Relaxed structures: Fm-3m LaN(100) on Pnma YScO3(100)

6 cells of LaN(100) on 2 of YScO3(100), with [001] along [001]; the film is strained by +2.4% and −0.6% in the plane and −0.2% along its normal. The learned potential PET-MAD placed the film on the substrate, for up to three pairs of terminations. DFT then relaxed up to 6 Å on each side of the interface, with the rest of the substrate held and the rest of the film rigid, and the same atoms of each slab alone.

The strained slab of Fm-3m LaN(100) alone (54 La and 54 N atoms), relaxed in r2SCAN+rVV10:
108
Lattice="5.4169 0 0 0 15.7767 0 0 0 34.56" pbc="T T F"
La 3.127 0.801 6.808
La 0.42 3.43 6.807
La 3.127 6.06 6.807
La 0.419 8.69 6.807
La 3.127 11.32 6.807
La 0.42 13.95 6.807
N 0.137 0.803 6.953
N 2.843 3.432 6.953
N 0.134 6.063 6.953
N 2.844 8.692 6.953
N 0.134 11.319 6.954
N 2.842 13.951 6.953
La 0.378 0.801 9.348
N 3.052 0.802 9.269
N 0.345 3.432 9.266
La 3.087 3.431 9.348
La 0.379 6.06 9.348
N 3.049 6.061 9.267
N 0.339 8.691 9.268
La 3.088 8.69 9.348
La 0.379 11.319 9.348
N 3.049 11.321 9.267
La 3.087 13.949 9.347
N 0.344 13.95 9.266
N 0.343 0.801 12.006
La 3.051 0.801 12.006
La 0.343 3.431 12.006
N 3.051 3.431 12.006
N 0.343 6.06 12.006
La 3.051 6.06 12.006
La 0.343 8.69 12.006
N 3.051 8.69 12.006
N 0.343 11.319 12.006
La 3.051 11.319 12.006
La 0.343 13.949 12.006
N 3.051 13.949 12.006
La 0.343 0.801 14.645
N 3.051 0.801 14.645
N 0.343 3.431 14.645
La 3.051 3.431 14.645
La 0.343 6.06 14.645
N 3.051 6.06 14.645
N 0.343 8.69 14.645
La 3.051 8.69 14.645
La 0.343 11.319 14.645
N 3.051 11.319 14.645
N 0.343 13.949 14.645
La 3.051 13.949 14.645
N 0.343 0.801 17.283
La 3.051 0.801 17.283
La 0.343 3.431 17.283
N 3.051 3.431 17.283
N 0.343 6.06 17.283
La 3.051 6.06 17.283
La 0.343 8.69 17.283
N 3.051 8.69 17.283
N 0.343 11.319 17.283
La 3.051 11.319 17.283
La 0.343 13.949 17.283
N 3.051 13.949 17.283
La 0.343 0.801 19.921
N 3.051 0.801 19.921
N 0.343 3.431 19.921
La 3.051 3.431 19.921
La 0.343 6.06 19.921
N 3.051 6.06 19.921
N 0.343 8.69 19.921
La 3.051 8.69 19.921
La 0.343 11.319 19.921
N 3.051 11.319 19.921
N 0.343 13.949 19.921
La 3.051 13.949 19.921
N 0.343 0.801 22.56
La 3.051 0.801 22.56
La 0.343 3.431 22.56
N 3.051 3.431 22.56
N 0.343 6.06 22.56
La 3.051 6.06 22.56
La 0.343 8.69 22.56
N 3.051 8.69 22.56
N 0.343 11.319 22.56
La 3.051 11.319 22.56
La 0.343 13.949 22.56
N 3.051 13.949 22.56
La 0.347 0.801 25.141
La 3.056 3.43 25.141
La 0.347 6.059 25.141
La 3.056 8.689 25.141
La 0.347 11.318 25.141
La 3.056 13.948 25.141
N 3.045 0.805 25.224
N 0.336 3.435 25.224
N 3.045 6.064 25.224
N 0.336 8.693 25.224
N 3.045 11.323 25.224
N 0.336 13.952 25.224
N 0.347 0.794 27.562
N 3.055 3.424 27.562
N 0.347 6.053 27.562
N 3.055 8.683 27.562
N 0.347 11.312 27.562
N 3.055 13.941 27.562
La 3.051 0.801 27.651
La 0.343 3.431 27.651
La 3.051 6.06 27.651
La 0.343 8.689 27.651
La 3.051 11.319 27.651
La 0.343 13.948 27.651
